Relaxed structures from a DFT study of SiF2 adsorbed on Si(100)-(2×1), with one OH and one H on each dimer, and every OH on the same side of the row

They can include metastable forms and reference structures, such as a clean host or a free molecule. Learned potentials proposed many of the starting structures, and made any amorphous part.

A slab (F2H24O4Si57), relaxed in r2SCAN+rVV10 with the first 32 atoms held:
87
Lattice="10.8715 0 0 0 10.8715 0 0 0 28" pbc="T T F"
H 0.806 0.806 5.006
H 6.239 0.804 5
H 1.912 1.912 5.006
H 7.35 1.914 5
H 3.524 3.524 5.006
H 8.957 3.522 5
H 4.63 4.63 5.006
H 10.068 4.632 5
H 0.804 6.239 5
H 6.242 6.242 5.006
H 7.348 7.348 5.006
H 1.914 7.35 5
H 3.522 8.957 5
H 8.959 8.959 5.006
H 4.632 10.068 5
H 10.066 10.066 5.006
Si 0 0 5.928
Si 5.436 0 5.928
Si 2.718 2.718 5.928
Si 8.154 2.718 5.928
Si 0 5.436 5.928
Si 5.436 5.436 5.928
Si 2.718 8.154 5.928
Si 8.154 8.154 5.928
Si 4.077 1.359 7.287
Si 9.513 1.359 7.287
Si 1.359 4.077 7.287
Si 6.795 4.077 7.287
Si 4.077 6.795 7.287
Si 9.513 6.795 7.287
Si 1.359 9.513 7.287
Si 6.795 9.513 7.287
Si 8.135 0.024 8.645
Si 5.469 2.7 8.641
Si 10.846 2.74 8.644
Si 8.165 5.411 8.644
Si 2.695 5.463 8.643
Si 0.025 8.142 8.645
Si 5.411 8.174 8.647
Si 2.735 10.84 8.642
Si 1.344 1.34 9.916
Si 4.094 4.091 9.911
Si 6.781 6.785 9.93
Si 9.518 9.523 9.93
Si 6.806 1.365 10.081
Si 9.503 4.075 10.078
Si 1.365 6.808 10.079
Si 4.069 9.505 10.084
Si 2.761 2.677 11.18
Si 8.179 8.124 11.219
Si 10.86 0.011 11.284
Si 5.421 5.441 11.281
Si 8.159 2.72 11.502
Si 10.861 5.451 11.45
Si 2.715 8.152 11.508
Si 5.449 10.863 11.454
Si 1.454 3.992 12.592
Si 4.029 1.416 12.704
Si 6.729 4.154 12.746
Si 9.454 6.866 12.743
Si 6.88 9.418 12.66
Si 9.56 1.294 12.804
Si 4.13 6.73 12.802
Si 1.277 9.581 12.756
Si 2.25 0.498 13.936
Si 0.583 2.23 13.86
Si 4.939 3.203 13.938
Si 3.178 4.861 13.918
Si 7.656 5.947 13.956
Si 5.959 7.682 13.963
Si 10.353 8.665 13.979
Si 8.595 10.341 13.977
H 2.627 0.19 15.343
H 5.271 2.83 15.346
O 2.429 5.019 15.42
H 8.03 5.577 15.353
H 10.724 8.27 15.369
O 7.899 10.636 15.446
O 0.353 2.918 15.457
O 5.54 8.183 15.486
H 0.955 3.67 15.641
H 6.089 8.889 15.85
H 8.256 0.514 15.948
H 2.927 5.419 16.14
F 10.802 0.572 16.272
F 8.964 2.146 16.442
Si 10.516 2.02 17.01

A slab (F2H24O4Si57), relaxed in r2SCAN+rVV10 with the first 32 atoms held:
87
Lattice="10.8715 0 0 0 10.8715 0 0 0 28" pbc="T T F"
H 0.806 0.806 5.006
H 6.239 0.804 5
H 1.912 1.912 5.006
H 7.35 1.914 5
H 3.524 3.524 5.006
H 8.957 3.522 5
H 4.63 4.63 5.006
H 10.068 4.632 5
H 0.804 6.239 5
H 6.242 6.242 5.006
H 7.348 7.348 5.006
H 1.914 7.35 5
H 3.522 8.957 5
H 8.959 8.959 5.006
H 4.632 10.068 5
H 10.066 10.066 5.006
Si 0 0 5.928
Si 5.436 0 5.928
Si 2.718 2.718 5.928
Si 8.154 2.718 5.928
Si 0 5.436 5.928
Si 5.436 5.436 5.928
Si 2.718 8.154 5.928
Si 8.154 8.154 5.928
Si 4.077 1.359 7.287
Si 9.513 1.359 7.287
Si 1.359 4.077 7.287
Si 6.795 4.077 7.287
Si 4.077 6.795 7.287
Si 9.513 6.795 7.287
Si 1.359 9.513 7.287
Si 6.795 9.513 7.287
Si 8.131 0.021 8.647
Si 5.457 2.685 8.641
Si 10.851 2.742 8.646
Si 8.186 5.416 8.641
Si 2.693 5.458 8.643
Si 0.011 8.132 8.646
Si 5.414 8.179 8.643
Si 2.741 10.86 8.644
Si 1.36 1.367 9.93
Si 4.066 4.06 9.911
Si 6.813 6.807 9.911
Si 9.499 9.507 9.935
Si 6.792 1.352 10.085
Si 9.519 4.081 10.084
Si 1.349 6.791 10.075
Si 4.082 9.526 10.076
Si 5.48 5.394 11.182
Si 0.019 10.85 11.232
Si 2.71 2.728 11.269
Si 8.14 8.157 11.28
Si 2.706 8.168 11.446
Si 8.165 2.708 11.467
Si 0.002 5.438 11.498
Si 5.439 10.868 11.501
Si 4.178 6.717 12.589
Si 9.595 1.27 12.69
Si 3.999 1.426 12.74
Si 6.743 4.137 12.716
Si 9.447 6.871 12.748
Si 1.296 9.576 12.74
Si 1.406 4.004 12.784
Si 6.848 9.444 12.798
Si 3.287 4.955 13.834
Si 4.951 3.217 13.935
Si 7.656 5.925 13.946
Si 5.895 7.583 13.926
Si 2.211 0.501 13.959
Si 0.463 2.182 13.985
Si 10.373 8.662 13.963
Si 8.669 10.39 13.97
H 2.592 0.118 15.351
H 5.288 2.908 15.355
O 3.003 5.638 15.417
H 7.993 5.552 15.352
O 5.146 7.745 15.423
H 10.749 8.293 15.358
O 10.741 2.497 15.488
O 8.218 10.861 15.493
H 3.609 6.372 15.665
H 8.786 0.644 15.915
H 0.399 3.165 15.993
H 5.646 8.138 16.146
Si 1.796 4.968 16.709
F 1.139 6.417 16.988
F 2.919 4.926 17.867

A slab (F2H24O4Si57), relaxed in r2SCAN+rVV10 with the first 32 atoms held:
87
Lattice="10.8715 0 0 0 10.8715 0 0 0 28" pbc="T T F"
H 0.806 0.806 5.006
H 6.239 0.804 5
H 1.912 1.912 5.006
H 7.35 1.914 5
H 3.524 3.524 5.006
H 8.957 3.522 5
H 4.63 4.63 5.006
H 10.068 4.632 5
H 0.804 6.239 5
H 6.242 6.242 5.006
H 7.348 7.348 5.006
H 1.914 7.35 5
H 3.522 8.957 5
H 8.959 8.959 5.006
H 4.632 10.068 5
H 10.066 10.066 5.006
Si 0 0 5.928
Si 5.436 0 5.928
Si 2.718 2.718 5.928
Si 8.154 2.718 5.928
Si 0 5.436 5.928
Si 5.436 5.436 5.928
Si 2.718 8.154 5.928
Si 8.154 8.154 5.928
Si 4.077 1.359 7.287
Si 9.513 1.359 7.287
Si 1.359 4.077 7.287
Si 6.795 4.077 7.287
Si 4.077 6.795 7.287
Si 9.513 6.795 7.287
Si 1.359 9.513 7.287
Si 6.795 9.513 7.287
Si 8.132 0.025 8.643
Si 5.459 2.706 8.644
Si 10.848 2.738 8.647
Si 8.175 5.403 8.641
Si 2.697 5.46 8.646
Si 0.033 8.134 8.641
Si 5.411 8.176 8.643
Si 2.729 10.849 8.646
Si 1.346 1.353 9.935
Si 4.079 4.085 9.929
Si 6.785 6.778 9.911
Si 9.531 9.525 9.912
Si 6.8 1.372 10.076
Si 9.51 4.07 10.085
Si 1.366 6.8 10.084
Si 4.066 9.509 10.075
Si 2.738 2.696 11.23
Si 8.197 8.113 11.182
Si 10.859 0.003 11.28
Si 5.428 5.446 11.269
Si 5.424 0.014 11.446
Si 8.157 2.714 11.501
Si 0.012 5.427 11.467
Si 2.72 8.156 11.498
Si 6.896 9.436 12.59
Si 4.014 1.423 12.739
Si 1.442 3.988 12.688
Si 6.718 4.144 12.739
Si 9.462 6.856 12.716
Si 1.294 9.589 12.749
Si 9.566 1.289 12.798
Si 4.125 6.722 12.784
Si 6.005 7.673 13.835
Si 7.67 5.935 13.933
Si 10.375 8.643 13.946
Si 8.613 10.3 13.927
Si 2.221 0.51 13.963
Si 0.517 2.236 13.968
Si 4.93 3.22 13.958
Si 3.181 4.9 13.985
H 5.311 2.838 15.35
H 2.595 0.142 15.359
H 8.006 5.626 15.353
H 10.712 8.271 15.352
O 5.719 8.352 15.421
O 7.868 10.465 15.425
O 0.063 2.708 15.49
O 2.587 5.211 15.488
H 6.321 9.087 15.67
H 0.632 3.362 15.912
H 3.119 5.877 15.996
H 8.369 10.855 16.147
Si 4.502 7.688 16.705
F 3.822 9.132 16.954
F 5.611 7.678 17.878
